Relaxed surfaces of Pt3Cu2Li2 (Ibam)

Miller indices refer to the conventional cell with roughly a = 6.0 Å, b = 11.7 Å, c = 5.5 Å. A slab's termination, or an adsorbate's site, needn't be the most stable one. Unless it was free, the lattice is the bulk crystal's, which may come from another functional.

A (110) slab (8 Cu, 8 Li and 12 Pt atoms), relaxed in r2SCAN with the first 12 atoms held:
28
Lattice="5.5513 0 0 2.7756 6.6929 0 0 0 23.7322" pbc="T T F"
Cu 2.776 1.986 10.055
Li 5.551 1.939 10.202
Pt 4.163 4.1 10.495
Pt 6.939 4.1 10.495
Cu 2.776 6.113 11.303
Li 5.551 6.258 11.357
Li 2.776 2.997 12.376
Cu 5.551 3.141 12.429
Pt 4.163 5.155 13.237
Pt 6.939 5.155 13.237
Li 5.551 0.623 13.531
Cu 2.776 0.576 13.678
Li 2.776 0.649 6.97
Cu 5.551 0.668 7.187
Li 2.776 4.7 8.023
Pt 1.337 2.556 8.115
Pt 4.215 2.556 8.115
Cu 5.551 4.685 8.326
Pt 4.177 6.637 9.162
Pt 6.926 6.637 9.162
Pt 1.401 2.618 14.57
Pt 4.15 2.618 14.57
Cu 2.776 4.57 15.406
Pt 1.337 0.006 15.617
Pt 4.215 0.006 15.617
Li 5.551 4.554 15.71
Cu 5.551 1.893 16.545
Li 2.776 1.912 16.762

A (100) slab (16 Cu, 16 Li and 24 Pt atoms), relaxed in r2SCAN:
56
Lattice="5.5513 0 0 0 11.7113 0 0 0 26.2572" pbc="T T F"
Pt 1.388 0 7.193
Pt 4.163 0 7.193
Li 2.776 1.767 8.322
Li 0 9.944 8.322
Li 0 4.353 8.39
Li 2.776 7.359 8.39
Cu 0 1.651 8.495
Cu 2.776 10.061 8.495
Cu 2.776 4.347 8.651
Cu 0 7.364 8.651
Pt 1.388 0 9.963
Pt 4.163 0 9.963
Pt 1.388 5.856 10.069
Pt 4.163 5.856 10.069
Pt 1.375 2.954 10.206
Pt 4.176 2.954 10.206
Pt 1.401 8.758 10.206
Pt 4.151 8.758 10.206
Cu 2.776 1.327 11.647
Cu 0 10.384 11.647
Cu 0 4.495 11.743
Cu 2.776 7.216 11.743
Li 0 1.191 11.769
Li 2.776 10.52 11.769
Li 2.776 4.61 11.85
Li 0 7.101 11.85
Pt 1.388 2.862 13.129
Pt 4.163 2.862 13.129
Pt 1.388 8.85 13.129
Pt 4.163 8.85 13.129
Li 0 4.61 14.407
Li 2.776 7.101 14.407
Li 2.776 1.191 14.488
Cu 2.776 4.495 14.515
Cu 0 7.216 14.515
Li 0 10.52 14.488
Cu 0 1.327 14.61
Cu 2.776 10.384 14.61
Pt 1.401 2.954 16.051
Pt 4.151 2.954 16.051
Pt 1.375 8.758 16.051
Pt 4.176 8.758 16.051
Pt 1.388 5.856 16.188
Pt 4.163 5.856 16.188
Pt 1.388 0 16.294
Pt 4.163 0 16.294
Cu 0 4.347 17.606
Cu 2.776 7.364 17.606
Cu 2.776 1.651 17.762
Cu 0 10.061 17.762
Li 0 1.767 17.935
Li 2.776 4.353 17.867
Li 0 7.359 17.867
Li 2.776 9.944 17.935
Pt 1.388 0 19.064
Pt 4.163 0 19.064

A (120) slab (20 Cu, 20 Li and 30 Pt atoms), relaxed in r2SCAN:
70
Lattice="5.5513 0 0 0 16.7943 0 0 0 23.237" pbc="T T F"
Li 2.776 12.417 6.404
Li 2.776 4.48 6.999
Cu 0 12.531 7.018
Li 2.776 8.526 7.058
Li 2.776 16.744 7.066
Cu 0 4.531 7.244
Cu 0 16.519 7.255
Pt 1.429 14.492 7.411
Pt 4.122 14.492 7.411
Cu 0 8.567 7.523
Pt 1.399 10.652 7.761
Pt 4.152 10.652 7.761
Pt 1.371 6.488 7.98
Pt 4.18 6.488 7.98
Li 0 1.945 8.786
Cu 2.776 1.928 8.986
Pt 1.422 4.091 9.273
Pt 4.129 4.091 9.273
Pt 1.409 16.57 9.335
Pt 4.142 16.57 9.335
Li 0 13.967 9.44
Cu 2.776 14.283 9.521
Pt 1.405 8.546 9.752
Pt 4.146 8.546 9.752
Cu 2.776 10.733 9.876
Li 0 10.799 9.853
Li 0 6.285 10.127
Cu 2.776 6.272 10.137
Pt 1.384 1.921 11.189
Pt 4.167 1.921 11.189
Cu 0 4.069 11.402
Li 2.776 4.096 11.429
Cu 0 16.615 11.486
Li 2.776 12.438 11.642
Pt 1.37 14.522 11.619
Pt 4.181 14.522 11.619
Li 2.776 16.607 11.595
Cu 0 8.181 11.835
Li 2.776 8.154 11.808
Cu 0 12.43 11.751
Pt 1.384 10.329 12.048
Pt 4.167 10.329 12.048
Li 0 5.965 13.11
Cu 2.776 5.978 13.1
Li 0 1.451 13.384
Cu 2.776 1.517 13.361
Pt 1.405 3.704 13.485
Pt 4.146 3.704 13.485
Cu 2.776 14.761 13.716
Li 0 15.077 13.797
Pt 1.409 12.475 13.902
Pt 4.142 12.475 13.902
Pt 1.422 8.159 13.964
Pt 4.129 8.159 13.964
Cu 2.776 10.322 14.251
Li 0 10.305 14.451
Pt 1.371 5.762 15.257
Pt 4.18 5.762 15.257
Pt 1.399 1.598 15.476
Pt 4.152 1.598 15.476
Cu 0 3.683 15.714
Pt 1.429 14.552 15.827
Pt 4.122 14.552 15.827
Cu 0 7.719 15.993
Cu 0 12.525 15.982
Li 2.776 3.725 16.179
Li 2.776 7.77 16.238
Li 2.776 12.3 16.171
Cu 0 16.514 16.219
Li 2.776 16.628 16.833

A (130) slab (16 Cu, 16 Li and 24 Pt atoms), relaxed in r2SCAN with the first 20 atoms held:
56
Lattice="5.5513 0 0 2.7756 10.6477 0 0 0 26.6482" pbc="T T F"
Cu 5.551 5.976 11.401
Li 2.776 6.008 11.552
Pt 1.388 3.844 11.669
Pt 4.163 3.844 11.669
Li 2.776 1.679 11.786
Cu 5.551 1.711 11.937
Pt 4.163 10.304 12.6
Pt 6.939 10.304 12.6
Li 5.551 8.002 12.918
Cu 2.776 8.154 12.894
Li 5.551 4.516 13.73
Cu 2.776 4.363 13.754
Pt 1.388 2.214 14.048
Pt 4.163 2.214 14.048
Cu 2.776 0.159 14.711
Li 5.551 0.191 14.862
Pt 4.163 8.674 14.979
Pt 6.939 8.674 14.979
Li 2.776 6.51 15.096
Cu 5.551 6.542 15.247
Li 2.776 0.594 6.786
Li 2.776 5.077 7.09
Cu 5.551 4.79 7.448
Cu 5.551 0.803 7.468
Pt 1.437 2.789 7.517
Pt 4.114 2.789 7.517
Li 5.551 7.453 8.226
Pt 4.171 9.653 8.382
Pt 6.931 9.653 8.382
Cu 2.776 7.541 8.566
Pt 4.131 5.538 9.346
Pt 6.972 5.538 9.346
Li 5.551 2.986 9.577
Cu 2.776 3.314 9.566
Cu 5.551 10.194 10.419
Li 2.776 10.375 10.353
Pt 4.164 8.028 10.752
Pt 6.938 8.028 10.752
Pt 1.387 4.49 15.896
Pt 4.164 4.49 15.896
Cu 5.551 2.323 16.23
Li 2.776 2.143 16.296
Cu 2.776 9.204 17.082
Li 5.551 9.531 17.071
Pt 4.131 6.979 17.302
Pt 6.972 6.979 17.302
Cu 2.776 4.977 18.083
Pt 1.38 2.864 18.266
Pt 4.171 2.864 18.266
Li 5.551 5.065 18.422
Pt 4.114 9.728 19.131
Pt 6.989 9.728 19.131
Cu 2.776 1.067 19.18
Cu 5.551 7.728 19.2
Li 2.776 7.44 19.559
Li 5.551 1.276 19.862
